Relaxed structures: amorphous Nb50Pb50 oxide

A learned potential made each cell by melting and quenching, and DFT then relaxed it at 0 K.

A cell of the glass, with its volume free (Nb18O63Pb18), relaxed in r2SCAN+rVV10:
99
Lattice="11.7514 0 0 0 11.7514 0 0 0 11.7514" pbc="T T T"
O 5.324 5.777 0.079
Pb 4.92 1.015 0.238
O 10.2 2.912 0.276
O 7.028 7.87 0.465
O 11.559 9.768 0.528
Pb 7.61 10.107 0.529
O 10.69 6.97 0.81
O 3.523 7.663 0.809
O 1.238 3.64 0.917
O 8.046 4.908 0.891
Pb 0.603 0.205 1.237
Nb 5.408 7.388 1.263
O 8.277 1.414 1.662
Nb 11.09 8.424 1.803
O 9.244 9.291 1.941
O 2.718 10.863 1.898
O 5.133 9.143 1.963
O 5.984 3.758 2.071
O 3.254 4.917 2.071
O 1.276 8.37 2.291
Nb 3.092 9.067 2.256
O 5.505 1.058 2.494
Nb 1.848 3.542 2.665
Pb 9.074 4.392 2.831
O 5.357 6.442 2.916
O 1.629 1.673 2.963
O 7.44 10.82 2.976
Nb 7.321 0.987 3.129
Nb 4.844 4.542 3.175
O 11.168 10.456 3.313
O 8.343 6.365 3.648
O 10.736 7.741 3.648
Nb 9.286 10.359 3.626
O 0.58 4.246 3.744
Pb 3.479 0.614 3.77
O 3.588 3.156 3.792
O 3.412 8.954 4.034
O 7.633 2.734 4.091
O 9.157 0.427 4.225
Pb 11.21 1.544 4.734
Pb 0.742 9.13 4.793
Pb 5.699 8.222 4.921
O 5.63 4.456 4.992
Nb 9.311 7.161 4.992
O 8.916 9.282 5.036
O 6.411 0.817 5.243
Nb 6.433 2.846 5.631
O 0.843 11.612 5.562
O 10.04 5.548 5.712
Pb 0.525 5.633 5.748
O 7.876 7.323 6.263
O 10.939 8.061 6.257
O 5.913 10.022 6.422
O 3.424 11.49 6.532
O 4.857 2.2 6.595
O 4.532 7.198 6.576
Nb 5.326 11.727 6.709
O 10.245 1.841 6.8
O 0.582 3.605 6.896
O 7.476 3.133 7.065
Pb 3.104 3.691 7.078
Nb 1.641 11.264 7.242
O 1.107 9.506 7.453
Pb 8.781 0.434 7.678
Pb 8.456 5.326 7.83
Pb 7.879 8.878 7.929
O 0.752 0.993 8.025
Nb 11.229 2.802 8.15
O 0.67 6.496 8.092
Nb 11.454 7.99 8.101
O 5.973 0.285 8.359
Nb 4.746 6.833 8.351
O 4.442 4.961 8.555
O 9.711 7.437 8.616
O 10.254 10.616 8.626
O 10.302 4.264 8.742
O 6.466 7.343 8.839
O 3.11 2.352 8.946
Pb 5.604 2.753 9.035
O 2.586 11.3 9.116
O 3.503 7.767 9.342
O 9.449 1.741 9.471
O 0.533 2.739 9.842
O 0.182 8.866 9.85
Nb 1.877 1.217 9.877
O 7.125 4.674 10.004
Nb 10.687 10.337 10.41
Pb 2.38 9.326 10.482
O 0.327 11.744 10.563
O 9.154 9.196 10.79
Pb 8.833 6.93 11.016
Pb 11.505 4.501 11.141
Nb 9.036 1.715 11.311
O 7.204 2.291 11.271
O 4.795 3.23 11.427
Pb 3.218 4.927 11.424
O 9.53 11.654 11.533
O 2.592 1.195 11.585
Nb 6.605 4.244 11.681

A cell of the glass, with its volume free (Nb18O63Pb18), relaxed in r2SCAN+rVV10:
99
Lattice="11.5383 0 0 0 11.5383 0 0 0 11.5383" pbc="T T T"
Pb 8.44 8.333 0.363
O 2.769 4.823 0.529
O 5.018 6.282 0.482
O 2.042 7.506 0.506
O 9.173 5.246 1.049
Pb 0.696 9.281 1.009
O 9.078 1.275 1.095
O 2.442 1.37 1.207
Nb 3.268 3.098 1.355
Nb 3.469 6.642 1.441
Pb 6.612 1.133 1.708
O 5.015 2.997 1.88
Pb 10.318 3.466 2.004
O 6.887 7.699 1.96
O 4.123 8.341 1.996
Pb 6.399 5.043 2.129
O 11.138 7.872 2.603
O 6.443 10.423 2.662
Pb 0.919 0.876 2.857
O 2.305 3.5 2.913
O 4.274 5.541 2.933
O 1.764 10.091 2.872
O 1.954 6.315 2.956
Nb 5.722 8.768 2.957
O 9.032 3.369 3.821
O 10.663 5.301 3.786
Nb 0.384 6.86 3.888
Nb 2.974 4.955 4.339
O 4.075 9.446 4.388
Pb 8.377 10.869 4.379
O 2.358 0.45 4.547
O 6.915 1.483 4.547
O 6.319 7.912 4.547
Nb 2.337 10.083 4.63
O 0.068 2.625 4.673
Pb 8.499 6.85 4.665
O 6.755 4.617 4.917
O 1.349 8.287 5.005
O 1.19 5.069 5.145
Nb 7.733 3.066 5.218
O 3.743 3.506 5.233
O 0.1 10.459 5.176
Nb 10.795 4.037 5.347
O 3.678 6.204 5.578
O 10.857 7.144 5.551
O 9.17 9.014 5.665
O 6.487 10.488 5.714
Nb 11.129 8.983 6.158
Pb 2.451 1.949 6.341
O 9.374 3.01 6.278
Pb 5.119 8.595 6.278
O 4.434 0.953 6.353
O 8.492 0.294 6.484
Nb 6.193 0.721 6.477
O 9.131 5.578 6.555
Pb 5.163 4.748 6.74
Pb 10.605 0.857 6.779
O 2.625 10.169 6.779
O 6.711 2.607 6.887
O 11.475 3.896 7.32
Pb 1.662 6.277 7.366
O 7 7.005 7.678
Pb 8.143 9.814 7.657
O 10.471 10.191 7.66
O 0.681 8.445 7.767
O 3.02 3.804 8.014
Nb 8.563 6.203 8.201
O 6.205 0.136 8.296
O 3.3 7.762 8.393
O 9.64 7.823 8.472
Nb 2.708 9.474 8.513
O 7.804 4.516 8.931
O 10.323 1.626 8.97
Nb 10.953 3.446 9.095
Nb 10.981 9.099 9.373
O 4.193 10.235 9.38
Pb 6.141 2.944 9.537
O 10.202 5.19 9.545
O 4.807 4.978 9.583
O 1.815 5.77 9.7
Nb 3.044 4.321 9.777
O 1.25 9.876 9.772
Pb 5.527 7.187 9.914
O 0.994 3.212 9.99
Nb 6.06 11.01 10.16
O 9.984 10.419 10.285
O 7.758 0.427 10.413
Pb 1.977 0.918 10.545
O 7.935 6.587 10.469
O 6.703 9.37 10.729
O 3.555 2.761 10.809
O 9.674 3.061 10.789
O 11.021 7.879 10.775
Nb 9.683 0.92 10.92
Nb 8.535 4.729 10.917
O 5.233 0.383 11.485
O 11.44 0.759 11.492
O 7.04 3.795 11.492
Pb 0.448 5.896 11.49

A cell of the glass, with its volume free (Nb18O63Pb18), relaxed in r2SCAN+rVV10:
99
Lattice="11.9785 0 0 0 11.9785 0 0 0 11.9785" pbc="T T T"
O 9.526 4.533 0.044
O 11.959 11.387 0.321
Pb 8.989 7.231 0.356
O 11 8.813 0.42
O 9.871 1.916 0.556
O 9.056 11.089 0.679
Pb 6.432 10.892 1.213
Pb 5.072 2.386 1.277
O 7.18 3.612 1.26
O 1.542 7.379 1.297
O 6.482 6.482 1.463
Pb 3.875 6.572 1.54
Nb 9.24 3.521 1.582
Nb 10.73 10.748 1.679
O 10.628 6.403 1.809
Nb 11.838 7.811 1.822
Pb 2.549 9.89 1.813
O 4.685 4.558 2.296
O 2.126 2.781 2.545
O 10.987 3.556 2.513
O 4.307 11.229 2.507
Nb 6.635 5.086 2.581
O 0.341 9.699 2.563
O 6.877 9.339 2.793
O 9.707 9.331 2.76
O 10.792 0.058 2.889
O 8.709 2.021 2.89
O 8.589 4.899 2.871
O 6.628 0.337 3.094
Nb 0.613 3.079 3.498
O 11.853 7.511 3.84
O 6.246 3.204 3.899
Nb 8.246 9.147 3.971
O 2.498 9.385 4.043
Nb 4.986 11.904 4.144
Nb 7.431 1.867 4.192
Pb 10.295 5.686 4.22
Pb 3.681 3.809 4.32
O 6.401 5.92 4.31
O 1.148 4.511 4.527
O 8.794 7.367 4.535
O 3.803 1.305 4.55
O 0.456 1.673 4.69
Nb 0.77 8.936 4.722
O 8.454 10.664 5.041
Pb 10.414 0.238 5.221
O 11.801 10.374 5.381
O 4.805 10.614 5.404
Pb 1.933 0.02 5.491
O 6.745 8.528 5.475
O 6.356 0.796 5.58
O 8.551 2.509 5.601
Nb 7.248 6.782 5.841
Pb 3.815 8.618 6.13
O 8.574 5.203 6.16
O 1.412 8.034 6.171
O 3.335 5.458 6.396
Pb 1.087 5.536 6.796
Pb 7.02 10.907 6.885
O 6.016 6.042 7.082
Pb 4.872 2.074 7.162
Nb 8.481 3.609 7.179
O 2.542 0.93 7.444
O 0.932 3.314 7.377
O 8.353 7.597 7.431
O 8.895 0.264 7.537
O 2.976 10.176 7.561
O 11.7 0.622 7.757
O 6.957 2.826 7.904
O 10.065 2.929 7.858
Nb 4.259 5.769 8.013
Nb 1.201 1.901 8.431
O 4.961 0.326 8.482
O 4.3 7.54 8.621
Nb 10.069 1.038 8.661
O 8.354 4.856 8.905
Nb 3.371 11.337 8.919
O 2.492 5.412 8.951
O 4.853 4.383 9.112
Nb 8.359 6.744 9.072
O 2.461 2.631 9.639
O 1.713 11.958 9.833
O 11.753 2.09 9.949
O 8.84 1.935 9.979
O 9.842 7.066 10.106
O 10.027 11.675 10.124
Pb 6.8 3.456 10.215
O 6.993 7.255 10.174
Pb 11.152 4.364 10.304
O 3.998 10.28 10.267
Pb 11.868 10.259 10.359
Nb 2.972 4.411 10.594
Pb 4.861 8.104 10.673
O 1.327 4.259 11.421
O 3.713 6.025 11.415
Nb 8.889 0.738 11.525
O 4.22 3.278 11.502
Pb 1.252 1.506 11.646
O 7.105 0.96 11.831

A cell of the glass, with its volume free (Nb18O63Pb18), relaxed in r2SCAN+rVV10:
99
Lattice="12.1087 0 0 0 12.1087 0 0 0 12.1087" pbc="T T T"
O 4.977 0.229 0.162
O 11.655 3.838 0.332
Nb 9.777 4.157 0.426
O 7.489 0.457 0.532
O 9.572 2.318 1.14
O 10.117 5.884 1.219
Pb 0.265 5.706 1.31
O 1.461 11.114 1.251
Nb 7.538 2.229 1.605
O 8.011 4.179 1.581
Pb 6.251 10.745 1.59
O 3.091 1.469 1.669
Pb 11.655 1.76 1.974
O 5.887 2.481 2.476
O 3.979 10.902 2.527
Pb 4.031 3.81 2.813
Pb 8.296 6.179 2.783
O 10.626 11.894 2.884
O 8.061 1.064 3.056
O 0.331 4.354 3.064
Pb 0.274 10.366 3.152
Nb 3.158 0.46 3.298
O 1.459 0.084 3.848
O 5.71 8.926 3.83
O 5.545 5.039 4.067
O 10.004 5.533 4.115
O 2.558 8.901 4.14
O 8.148 10.579 4.076
O 3.64 2.059 4.21
Nb 4.19 9.845 4.202
Nb 9.197 11.987 4.165
O 10.457 2.784 4.737
Nb 11.523 4.375 4.67
O 4.204 11.698 4.838
Pb 6.124 1.542 4.89
O 7.553 3.412 4.861
O 9.819 8.205 5.108
O 7.847 6.279 5.215
O 10.546 11.094 5.53
O 8.563 1.028 5.644
O 11.786 6.172 5.608
Nb 6.323 4.934 5.712
O 0.418 8.959 5.749
O 0.804 3.865 5.919
Pb 6.923 8.373 5.857
Nb 9.783 6.463 6.026
Nb 2.212 8.485 6.133
O 4.067 9.371 6.15
Nb 8.987 2.98 6.16
Pb 1.813 1.717 6.258
O 2.462 6.679 6.309
Nb 10.712 9.418 6.333
O 5.083 3.661 6.502
O 10.134 4.559 6.575
O 5.652 6.481 6.721
O 1.625 11.336 6.982
O 7.615 4.061 7.152
O 9.002 9.498 7.327
Pb 0.753 5.508 7.407
O 10.736 7.559 7.449
O 8.514 6.717 7.581
O 6.167 1.354 7.689
O 9.411 2.131 7.784
Pb 8.296 0.049 7.975
O 0.313 1.37 8.014
O 3.263 2.166 8.001
O 2.359 8.797 7.99
O 11.555 9.906 8.111
Nb 4.985 2.672 8.214
Pb 3.736 10.718 8.166
Pb 4.209 6.829 8.344
Nb 0.404 11.62 8.354
Nb 9.122 8.198 8.817
Pb 7.75 5.092 9.119
O 5.082 8.883 9.077
O 5.363 4.276 9.302
O 10.742 12.056 9.417
Pb 10.842 2.224 9.545
O 7.406 7.615 9.649
Pb 0.36 8.51 9.824
O 8.435 9.839 9.81
O 1.525 11.073 9.77
O 8.197 1.078 10.092
O 10.351 7.774 10.082
O 6.233 11.25 10.055
O 4.953 1.727 10.198
Nb 6.549 9.322 10.218
O 9.278 4.206 10.811
Nb 6.573 0.854 10.934
O 2.143 0.962 11.207
Pb 9.723 11.257 11.295
O 11.847 10.049 11.384
Pb 5.61 4.601 11.574
Nb 0.861 11.565 11.715
Nb 3.709 1.585 11.911
O 6.696 2.676 11.914
O 11.606 0.646 12.046
O 6.242 9.147 11.995
O 3.82 3.459 12.092

A cell of the glass, with its volume free (Nb18O63Pb18), relaxed in r2SCAN+rVV10:
99
Lattice="11.7534 0 0 0 11.7534 0 0 0 11.7534" pbc="T T T"
O 11.145 2.063 0.013
O 3.082 1.068 0.423
O 8.744 9.916 0.356
O 1.997 5.165 0.979
Pb 11.142 3.974 1.228
O 3.57 8.153 1.301
O 8.2 1.379 1.478
O 8.777 4.113 1.535
O 6.369 8.863 1.645
Pb 4.888 3.895 1.834
O 4.977 11.535 1.758
Pb 0.569 9.754 1.913
Nb 4.717 9.52 1.992
Nb 3.083 0.603 2.177
Pb 7.553 6.993 2.385
O 2.724 10.496 2.506
Pb 8.458 10.626 2.467
O 0.428 6.991 2.609
O 10.711 11.323 2.74
Nb 8.401 2.743 2.767
Nb 1.857 5.792 2.781
O 9.672 8.604 2.939
O 10.482 2.442 2.95
O 5.558 5.998 2.984
O 1.346 1.033 3.06
O 6.575 3.027 3.105
O 3.963 1.867 3.218
O 3.443 4.584 3.499
Nb 11.349 0.979 3.768
O 0.814 4.552 3.767
O 2.889 6.984 3.878
O 4.995 9.521 3.898
O 10.249 5.928 3.993
Nb 10.88 7.778 4.001
O 0.521 9.121 4.032
Pb 6.143 0.76 4.099
O 8.467 1.367 4.331
O 7.281 7.821 4.448
Nb 4.644 5.903 4.627
O 8.979 3.829 4.655
Pb 2.611 2.951 5.02
Nb 10.941 4.413 5.042
Pb 2.641 8.968 5.113
O 0.064 2.597 5.172
O 7.289 10.558 5.293
O 11.24 0.261 5.524
O 6.228 5.125 5.487
Nb 6.241 9.094 5.533
O 4.665 7.468 5.678
O 10.487 7.975 5.857
O 6.432 2.082 5.96
Nb 8.344 2.502 6.025
O 3.889 4.632 6.095
Pb 8.234 6.375 6.109
O 11.714 5.503 6.246
O 1.549 7.61 6.569
O 10.19 3.457 6.765
Pb 9.694 10.472 6.909
O 9.105 1.172 7.017
O 7.142 8.125 7.012
Nb 11.418 1.761 7.06
Nb 5.642 4.023 7.104
O 5.268 10.017 7.086
O 1.479 1.873 7.311
O 7.598 3.767 7.406
Nb 11.655 7.319 7.473
O 4.668 2.516 7.819
Pb 5.918 0.488 7.904
Pb 3.262 6.36 7.975
O 11.233 0.094 8.107
O 10.115 6.424 8.192
O 11.43 9.076 8.221
O 5.483 5.282 8.353
Pb 1.577 10.848 8.386
O 11.149 2.525 8.909
Pb 6.212 8.812 8.878
Pb 9.675 4.401 8.986
O 0.945 6.708 9.063
O 8.411 9.966 9.07
Pb 2.848 2.405 9.352
O 4.248 0.347 9.636
O 3.868 7.831 9.838
O 2.703 4.835 9.879
O 1.237 0.674 10.025
O 8.989 1.073 10.2
Nb 11.195 1.077 10.24
O 1.624 9.709 10.39
Pb 11.218 8.717 10.482
Nb 8.608 10.964 10.606
O 10.65 10.975 10.657
O 11.488 4.922 10.784
Nb 1.379 5.726 10.78
O 6.684 11.416 10.846
Nb 3.006 8.679 11.176
Nb 4.956 0.296 11.358
Pb 7.781 2.648 11.35
O 5.582 2.013 11.648
O 1.486 7.467 11.6
O 4.248 10.094 11.631

A cell of the glass, with its volume free (Nb18O63Pb18), relaxed in r2SCAN+rVV10:
99
Lattice="11.8263 0 0 0 11.8263 0 0 0 11.8263" pbc="T T T"
O 5.522 1.7 0.013
Nb 2.783 4.112 0.112
O 11.521 9.326 0.196
O 11.011 11.7 0.155
O 4.267 7.985 0.449
Nb 11.313 3.865 0.515
O 1.283 5.065 0.554
Nb 9.803 10.057 0.618
O 6.537 6.28 0.875
O 10.342 5.348 1
O 4.318 5.024 1.071
O 5.515 11.07 1.09
Pb 3.578 0.641 1.268
Pb 7.174 0.903 1.297
O 1.769 10.685 1.303
O 3.057 3.119 1.759
O 6.648 8.877 1.758
O 11.648 3.028 2.149
O 9.561 10.195 2.385
Nb 6.445 7.099 2.602
Pb 10.512 1.062 2.671
Nb 5.432 10.086 2.792
Nb 4.333 4.178 2.915
O 5.6 2.926 3.105
O 3.594 10.213 3.126
O 8.079 6.742 3.202
O 0.478 8.765 3.157
Nb 1.489 10.225 3.299
O 5.215 5.821 3.376
O 0.444 11.806 3.497
O 6.337 11.422 3.644
Pb 9.838 5.221 3.723
O 5.628 8.452 3.937
O 0.325 5.793 4.243
Pb 2.128 1.645 4.302
O 3.037 4.166 4.32
Pb 8.422 8.998 4.538
Pb 6.654 1.53 4.862
O 9.517 1.036 5.091
O 9.824 7.136 5.149
O 1.873 10.015 5.151
O 4.41 1.444 5.275
O 0.824 3.054 5.374
Nb 1.466 4.948 5.352
Pb 0.089 8.002 5.455
Pb 3.903 8.472 5.7
O 10.226 9.937 5.84
O 8.874 4.848 5.897
O 2.551 6.354 5.987
O 7.573 11.012 6.078
Nb 9.574 11.578 6.392
O 7.577 7.737 6.468
O 2.227 0.576 6.57
Nb 4.087 0.613 6.91
Nb 9.044 6.458 6.886
O 4.744 10.713 6.967
Pb 11.344 2.732 7.147
O 0.497 4.988 7.091
O 11.174 0.297 7.265
O 6.015 1.171 7.358
Pb 1.06 10.713 7.445
O 10.747 7.268 7.565
O 4.717 7.398 7.665
Pb 7.975 3.57 7.776
O 7.032 5.605 7.761
Nb 6.803 11.21 7.845
Pb 3.269 5.57 8.2
Nb 6.533 7.4 8.174
O 8.618 11.729 8.202
O 9.69 5.089 8.335
O 1.342 2.646 8.461
O 6.688 9.428 8.467
O 3.725 1.258 8.771
Nb 11.558 5.743 8.854
O 8.47 7.426 8.865
O 1.465 6.58 9.039
Pb 10.075 8.883 9.2
O 6.383 3.119 9.531
O 6.193 0.057 9.685
O 0.582 0.377 9.839
Nb 1.975 1.755 9.905
Nb 5.316 1.769 9.993
O 5.981 7.045 10.076
O 11.531 4.497 10.192
O 10.937 7.085 10.237
O 1.454 9.592 10.178
Pb 9.956 1.044 10.31
O 3.586 2.887 10.573
O 3.454 5.593 10.703
O 2.701 0.201 11.107
Pb 8.858 6.274 11.123
Pb 6.576 9.734 11.189
Pb 1.181 7.485 11.348
O 1.264 2.716 11.417
Nb 0.998 10.874 11.376
O 8.852 8.643 11.55
Nb 4.936 6.517 11.577
O 8.403 11.342 11.723
O 9.951 2.696 11.805
